Relaxed surfaces of YCu4Al2 (I4/mmm)

Miller indices refer to the conventional cell with roughly a = 6.3 Å, c = 5.1 Å. A slab's termination, or an adsorbate's site, needn't be the most stable one. Unless it was free, the lattice is the bulk crystal's, which may come from another functional.

A (110) slab with Al2Cu6 beyond the crystal's formula (10 Al, 22 Cu and 4 Y atoms), relaxed in r2SCAN:
36
Lattice="5.167 0 0 0.1181 8.8803 0 0 0 25.3569" pbc="T T F"
Cu 0.059 0.005 7.701
Cu 2.58 4.436 7.693
Al 5.158 4.51 8.246
Al 1.319 2.221 8.257
Al 2.766 8.812 8.25
Cu 3.964 6.662 8.399
Cu 3.902 2.22 8.467
Cu 1.382 6.661 8.504
Cu 2.457 1.401 10.424
Cu 0.183 3.038 10.421
Y 2.658 4.457 10.35
Y 5.269 8.866 10.361
Cu 5.15 5.815 10.451
Cu 2.778 7.51 10.456
Cu 3.902 2.225 12.19
Cu 1.384 6.656 12.219
Al 2.591 0.006 12.694
Al 1.314 2.214 12.663
Al 5.22 4.435 12.686
Al 3.97 6.665 12.671
Cu 2.639 4.445 13.138
Cu 0.121 8.875 13.167
Cu 1.448 0.819 14.933
Cu 1.245 3.59 14.901
Cu 4.04 5.286 14.906
Cu 3.84 8.062 14.936
Y 3.921 2.234 14.996
Y 1.365 6.643 15.007
Cu 0.002 0 16.89
Cu 2.641 4.439 16.853
Cu 0.059 4.438 16.958
Al 2.586 -0.001 17.1
Al 1.256 2.288 17.107
Al 4.032 6.59 17.111
Cu 3.846 2.215 17.656
Cu 1.443 6.664 17.664

A (110) slab with Cu4 beyond the crystal's formula (4 Al, 12 Cu and 2 Y atoms), relaxed in r2SCAN:
18
Lattice="5.1076 0 0 2.5538 4.4918 0 0 0 25.3569" pbc="T T F"
Cu 0 0 7.701
Al 1.277 2.246 8.28
Cu 3.831 2.246 8.397
Cu 2.554 0 8.511
Y 0 0 10.342
Cu 2.527 1.639 10.447
Cu 5.135 2.853 10.447
Cu 2.554 0 12.213
Al 1.277 2.246 12.684
Al 3.831 2.246 12.673
Cu 0 0 13.144
Cu 5.08 1.639 14.91
Cu 2.581 2.853 14.91
Y 2.554 0 15.015
Cu 0 0 16.846
Cu 1.277 2.246 16.96
Al 3.831 2.246 17.077
Cu 2.554 0 17.656

A (110) slab with Al2Cu6 beyond the crystal's formula (10 Al, 22 Cu and 4 Y atoms), relaxed in r2SCAN:
36
Lattice="5.1076 0 0 0 8.9835 0 0 0 25.3569" pbc="T T F"
Cu 0.004 0.009 7.694
Cu 2.55 4.483 7.694
Al 1.277 2.246 8.239
Al 3.831 2.246 8.256
Al 3.831 6.738 8.262
Cu 1.277 6.738 8.395
Cu 2.552 0.004 8.482
Cu 0.001 4.487 8.482
Y 2.523 4.522 10.35
Y 0.031 8.953 10.35
Cu 2.56 1.666 10.427
Cu 5.102 2.826 10.427
Cu 5.059 6.118 10.447
Cu 2.602 7.357 10.447
Cu 2.558 0.017 12.207
Cu 5.104 4.475 12.207
Al 1.277 2.246 12.688
Al 3.831 2.246 12.666
Al 1.277 6.738 12.669
Al 3.831 6.738 12.691
Cu 2.558 4.509 13.15
Cu 5.104 8.966 13.15
Cu 5.059 1.626 14.91
Cu 2.602 2.866 14.91
Cu 2.56 6.158 14.93
Cu 5.102 7.318 14.93
Y 2.523 0.03 15.007
Y 0.031 4.462 15.007
Cu 2.552 4.496 16.875
Cu 0.001 8.979 16.875
Cu 1.277 2.246 16.962
Al 3.831 2.246 17.095
Al 1.277 6.738 17.118
Al 3.831 6.738 17.101
Cu 0.004 4.501 17.663
Cu 2.55 8.975 17.663

A (110) slab with Al2Cu2 beyond the crystal's formula (6 Al, 10 Cu and 2 Y atoms), relaxed in r2SCAN:
18
Lattice="5.1076 0 0 2.5538 4.4918 0 0 0 25.3569" pbc="T T F"
Cu 0 0 7.695
Al 1.277 2.246 8.26
Al 3.831 2.246 8.26
Cu 2.554 0 8.466
Y 0 0 10.368
Cu 2.554 1.647 10.431
Cu 5.108 2.844 10.431
Cu 2.554 0 12.192
Al 1.277 2.246 12.678
Al 3.831 2.246 12.678
Cu 0 0 13.165
Cu 5.108 1.647 14.926
Cu 2.554 2.844 14.926
Y 2.554 0 14.989
Cu 0 0 16.891
Al 1.277 2.246 17.097
Al 3.831 2.246 17.097
Cu 2.554 0 17.662

A (110) slab with Cu8 beyond the crystal's formula (8 Al, 24 Cu and 4 Y atoms), relaxed in r2SCAN:
36
Lattice="5.167 0 0 0.1181 8.8803 0 0 0 25.3569" pbc="T T F"
Cu 0.069 0.038 7.694
Cu 2.664 4.45 7.714
Al 2.767 8.817 8.25
Al 1.309 2.281 8.275
Cu 5.223 4.455 8.408
Cu 3.98 6.63 8.4
Cu 3.897 2.213 8.499
Cu 1.393 6.655 8.522
Y 2.669 4.452 10.35
Cu 2.462 1.389 10.43
Cu 0.191 2.997 10.442
Cu 5.152 5.848 10.444
Y 5.273 8.86 10.35
Cu 2.782 7.51 10.456
Cu 3.9 2.224 12.199
Cu 1.386 6.652 12.218
Al 2.584 0.007 12.686
Al 1.32 2.213 12.671
Al 5.222 4.436 12.681
Al 3.968 6.664 12.676
Cu 2.637 4.448 13.138
Cu 0.123 8.876 13.157
Cu 1.443 0.831 14.927
Cu 1.241 3.591 14.901
Cu 4.038 5.252 14.913
Cu 3.831 8.104 14.915
Y 3.917 2.24 15.007
Y 1.353 6.648 15.007
Cu 2.63 4.445 16.835
Cu 0.008 0.007 16.858
Cu 3.967 6.645 16.949
Cu 5.21 4.47 16.957
Al 1.256 2.283 17.107
Al 2.714 8.82 17.082
Cu 1.359 6.65 17.643
Cu 3.835 2.182 17.663

A (110) slab with Cu14Y beyond the crystal's formula (6 Al, 26 Cu and 4 Y atoms), relaxed in r2SCAN:
36
Lattice="5.1076 0 0 0 8.9835 0 0 0 25.3569" pbc="T T F"
Cu 5.102 0.01 7.711
Cu 2.56 4.482 7.711
Al 1.277 2.246 8.3
Cu 3.831 2.246 8.39
Cu 1.277 6.738 8.397
Cu 3.831 6.738 8.396
Cu 0.004 4.504 8.516
Cu 2.55 8.971 8.516
Y 2.579 4.502 10.347
Y 5.082 8.974 10.347
Cu 2.529 1.642 10.445
Cu 0.025 2.85 10.445
Cu 0.012 6.117 10.436
Cu 2.542 7.359 10.436
Cu 0.005 4.494 12.211
Cu 2.549 8.981 12.211
Al 1.277 2.246 12.677
Al 3.831 2.246 12.682
Al 1.277 6.738 12.68
Al 3.831 6.738 12.675
Cu 0.005 0.002 13.146
Cu 2.549 4.49 13.146
Cu 0.012 1.625 14.921
Cu 2.542 2.867 14.921
Cu 2.529 6.134 14.912
Cu 0.025 7.342 14.912
Y 2.579 0.01 15.01
Y 5.082 4.482 15.01
Cu 0.004 0.012 16.841
Cu 2.55 4.479 16.841
Cu 1.277 2.246 16.96
Cu 3.831 2.246 16.961
Cu 3.831 6.738 16.967
Al 1.277 6.738 17.057
Cu 5.102 4.502 17.646
Cu 2.56 8.974 17.646

A (110) slab with Al2Cu2Y2 beyond the crystal's formula (10 Al, 18 Cu and 6 Y atoms), relaxed in r2SCAN:
34
Lattice="5.167 0 0 0.1181 8.8803 0 0 0 24.2835" pbc="T T F"
Al 5.176 5.9 7.422
Y 5.158 0.114 7.626
Y 2.676 4.338 7.629
Cu 2.915 7.393 7.644
Cu 2.451 1.381 7.694
Cu 0.188 3.164 7.671
Cu 1.356 6.663 9.335
Cu 3.929 2.226 9.376
Al 1.325 2.222 9.9
Al 0.066 4.453 9.935
Al 3.958 6.659 9.917
Al 2.691 8.868 9.866
Cu 5.164 0.002 10.395
Cu 2.642 4.442 10.409
Cu 1.469 0.832 12.14
Y 3.89 2.215 12.137
Cu 1.156 3.592 12.139
Cu 4.129 5.289 12.145
Y 1.395 6.666 12.146
Cu 3.816 8.048 12.144
Cu 2.643 4.439 13.874
Cu 0.121 8.878 13.889
Al 5.219 4.428 14.349
Al 2.594 0.012 14.418
Al 1.327 2.222 14.367
Al 3.96 6.658 14.384
Cu 3.93 2.217 14.948
Cu 1.356 6.655 14.908
Cu 2.37 1.488 16.639
Cu 5.097 5.716 16.613
Cu 2.834 7.499 16.59
Y 2.609 4.542 16.655
Y 0.127 8.766 16.657
Al 0.109 2.98 16.861

A (110) slab with Cu6Y3 beyond the crystal's formula (10 Al, 26 Cu and 8 Y atoms), relaxed in r2SCAN:
44
Lattice="5.1076 0 0 0 8.9835 0 0 0 28.7753" pbc="T T F"
Cu 2.55 1.707 7.733
Cu 0.006 2.783 7.733
Y 5.085 0.02 7.796
Y 2.577 4.471 7.796
Cu 0.019 4.654 9.252
Cu 2.536 8.821 9.253
Al 1.278 2.246 9.916
Al 3.831 2.246 9.914
Al 1.277 6.738 9.971
Cu 3.831 6.738 9.979
Cu 2.561 4.518 10.448
Cu 5.102 8.957 10.449
Cu 0.004 1.715 12.139
Cu 2.55 2.778 12.139
Y 5.096 4.502 12.093
Y 2.566 8.974 12.094
Cu 2.539 6.191 12.186
Cu 0.016 7.284 12.186
Cu 0.003 0.013 13.872
Cu 2.552 4.479 13.872
Al 1.277 2.246 14.372
Al 3.831 2.246 14.378
Al 1.277 6.738 14.403
Al 3.831 6.738 14.397
Cu 0.002 4.504 14.903
Cu 2.551 8.971 14.904
Cu 2.538 1.699 16.589
Cu 0.015 2.793 16.589
Cu 0.003 6.206 16.636
Cu 2.55 7.269 16.636
Y 5.095 0.01 16.682
Y 2.565 4.482 16.682
Cu 2.56 0.026 18.326
Cu 5.101 4.465 18.327
Al 1.276 2.246 18.805
Cu 3.83 2.246 18.796
Al 1.276 6.738 18.859
Al 3.83 6.738 18.861
Cu 0.018 0.162 19.522
Cu 2.535 4.33 19.523
Y 5.085 4.513 20.98
Cu 2.548 6.2 21.042
Cu 0.004 7.276 21.042
Y 2.576 8.964 20.979

A (110) slab with Y2 beyond the crystal's formula (12 Al, 24 Cu and 8 Y atoms), relaxed in r2SCAN:
44
Lattice="5.1076 0 0 0 8.9835 0 0 0 28.7753" pbc="T T F"
Y 0 0.084 7.735
Cu 2.554 1.676 7.735
Cu 0 2.816 7.735
Y 2.554 4.408 7.735
Cu 0 4.713 9.227
Cu 2.554 8.763 9.227
Al 1.277 2.246 9.882
Al 3.831 2.246 9.882
Al 1.277 6.738 9.994
Al 3.831 6.738 9.994
Cu 2.554 4.522 10.415
Cu 0 8.953 10.415
Y 2.554 0.01 12.094
Cu 0 1.698 12.114
Cu 2.554 2.793 12.114
Y 0 4.482 12.094
Cu 2.554 6.197 12.195
Cu 0 7.278 12.195
Cu 0 0.01 13.871
Cu 2.554 4.482 13.871
Al 1.277 2.246 14.353
Al 3.831 2.246 14.353
Al 1.277 6.738 14.422
Al 3.831 6.738 14.422
Cu 0 4.502 14.904
Cu 2.554 8.973 14.904
Cu 2.554 1.705 16.58
Cu 0 2.787 16.58
Y 2.554 4.502 16.681
Cu 0 6.19 16.661
Cu 2.554 7.285 16.661
Y 0 8.973 16.681
Cu 2.554 0.03 18.361
Cu 0 4.462 18.361
Al 1.277 2.246 18.782
Al 3.831 2.246 18.782
Al 1.277 6.738 18.893
Al 3.831 6.738 18.893
Cu 0 0.221 19.549
Cu 2.554 4.271 19.549
Y 0 4.576 21.04
Cu 2.554 6.167 21.041
Cu 0 7.308 21.041
Y 2.554 8.9 21.04
